Relaxed structures: P-3m1 Co2AlSi2(11-20) on P4/mmm FePd(100)

1 cell of Co2AlSi2(11-20) on 3 of FePd(100), with [0001] along [011]; the film is strained by +0.8% and −2.9% in the plane and +0.8% along its normal. The learned potential PET-MAD placed the film on the substrate, for up to three pairs of terminations. DFT then relaxed up to 6 Å on each side of the interface, with the rest of the substrate held and the rest of the film rigid, and the same atoms of each slab alone.

The interface (6 Al, 12 Co, 15 Fe, 15 Pd and 12 Si atoms), relaxed in r2SCAN+rVV10:
60
Lattice="2.6999 3.7214 0 -5.3998 3.7214 0 0 0 38.4" pbc="T T F"
Pd -1.35 1.861 7.241
Pd 1.35 1.861 7.241
Pd -1.35 5.582 7.241
Fe 0 0 8.591
Fe -2.7 3.721 8.591
Fe 0 3.721 8.591
Pd -1.35 1.861 9.941
Pd 1.35 1.861 9.941
Pd -1.35 5.582 9.941
Fe 0 0 11.291
Fe -2.7 3.721 11.291
Fe 0 3.721 11.291
Pd -1.35 1.861 12.641
Pd 1.35 1.861 12.641
Pd -1.35 5.582 12.641
Fe 0 0 13.991
Fe -2.7 3.721 13.991
Fe 0 3.721 13.991
Pd -1.344 1.853 15.331
Pd -4.047 5.579 15.327
Pd -1.352 5.582 15.327
Fe -2.717 3.696 16.614
Fe 0.019 3.73 16.614
Fe -5.39 3.718 16.691
Pd -1.32 1.882 18.048
Pd -1.371 5.534 18.037
Pd -4.047 5.579 18.042
Fe -2.792 3.666 19.139
Fe 0.075 3.756 19.149
Fe -2.691 7.423 19.445
Al 1.299 1.894 20.755
Co -0.986 2.524 20.944
Co -1.799 5.043 20.906
Si -3.237 3.095 21.291
Si 0.459 4.458 21.272
Si -0.529 1.242 23.01
Co 0.844 3.104 22.983
Al -1.39 3.791 22.963
Co -3.636 4.456 22.983
Si -2.271 6.323 23.011
Co -0.936 2.547 24.932
Co -1.86 5.01 24.93
Al 1.301 1.916 24.97
Si -3.239 3.106 24.952
Si 0.446 4.451 24.95
Si -0.547 1.247 26.916
Co 0.838 3.15 26.892
Al -1.397 3.78 26.896
Co -3.632 4.408 26.894
Si -2.25 6.312 26.915
Al 1.305 1.921 28.832
Co -0.946 2.561 28.836
Co -1.846 4.998 28.834
Si -3.232 3.11 28.902
Si 0.436 4.453 28.901
Si -0.512 1.211 30.743
Si -2.278 6.35 30.747
Co 0.838 3.114 30.754
Co -3.627 4.449 30.755
Al -1.396 3.782 30.97

The strained slab of P-3m1 Co2AlSi2(11-20) alone (6 Al, 12 Co and 12 Si atoms), relaxed in r2SCAN+rVV10:
30
Lattice="2.6999 3.7214 0 -5.3998 3.7214 0 0 0 24" pbc="T T F"
Al 1.437 2.418 6.963
Co -0.798 3.091 7.161
Si -3.091 3.571 7.176
Si 0.566 4.985 7.174
Co -1.728 5.465 7.161
Si -0.398 1.745 9.029
Si -2.128 6.811 9.029
Co 0.992 3.634 9.085
Al -1.263 4.278 9.088
Co -3.518 4.922 9.085
Al 1.437 2.416 11.032
Co -0.798 3.047 11.021
Si -3.115 3.602 11.021
Si 0.589 4.954 11.021
Co -1.728 5.509 11.021
Si -0.413 1.746 12.993
Co 0.972 3.648 12.969
Al -1.263 4.279 12.973
Co -3.498 4.906 12.971
Si -2.116 6.811 12.992
Al 1.44 2.419 14.91
Co -0.812 3.06 14.913
Co -1.711 5.497 14.911
Si -3.098 3.608 14.979
Si 0.571 4.951 14.979
Si -0.378 1.71 16.82
Co 0.972 3.612 16.831
Co -3.493 4.947 16.833
Si -2.144 6.848 16.825
Al -1.262 4.28 17.047

The interface (6 Al, 12 Co, 15 Fe, 15 Pd and 12 Si atoms), relaxed in r2SCAN+rVV10:
60
Lattice="2.6999 3.7214 0 -5.3998 3.7214 0 0 0 38.4" pbc="T T F"
Fe 0 0 7.202
Fe -2.7 3.721 7.202
Fe 0 3.721 7.202
Pd -1.35 1.861 8.553
Pd 1.35 1.861 8.553
Pd -1.35 5.582 8.553
Fe 0 0 9.902
Fe -2.7 3.721 9.902
Fe 0 3.721 9.902
Pd -1.35 1.861 11.252
Pd 1.35 1.861 11.252
Pd -1.35 5.582 11.252
Fe 0 0 12.602
Fe -2.7 3.721 12.602
Fe 0 3.721 12.602
Pd -1.35 1.861 13.952
Pd 1.35 1.861 13.952
Pd -1.35 5.582 13.952
Fe -2.671 3.733 15.273
Fe -0.004 3.728 15.309
Fe 2.667 3.721 15.284
Pd -4.059 5.545 16.608
Pd -1.345 5.636 16.637
Pd -1.359 1.878 16.7
Fe -0.03 3.741 18.019
Fe 2.595 3.73 17.951
Fe -2.594 3.754 18.015
Pd -4.065 5.526 19.239
Pd -1.362 5.723 19.315
Pd -1.347 1.841 19.582
Al -0.299 3.935 20.931
Co 1.97 3.267 21.233
Co -2.598 4.541 21.269
Si 0.482 1.394 21.42
Si -3.882 2.763 21.52
Si -1.192 0.877 23.236
Co 0.128 2.734 23.186
Si -2.155 3.239 23.242
Co -0.786 5.109 23.219
Al -3.043 5.766 23.234
Si 0.524 1.392 25.179
Si -3.883 2.731 25.18
Co 1.906 3.297 25.175
Al -0.33 3.917 25.195
Co -2.567 4.549 25.181
Co 0.135 2.69 27.131
Co -0.795 5.154 27.129
Al -3.03 5.784 27.133
Si -1.183 0.874 27.152
Si -2.18 3.251 27.153
Si 0.535 1.392 29.139
Si -3.896 2.735 29.138
Co 1.922 3.281 29.071
Al -0.327 3.925 29.07
Co -2.579 4.565 29.073
Si -1.211 0.911 30.984
Co 0.14 2.731 30.992
Si -2.145 3.215 30.98
Co -0.795 5.117 30.991
Al -3.029 5.785 31.207
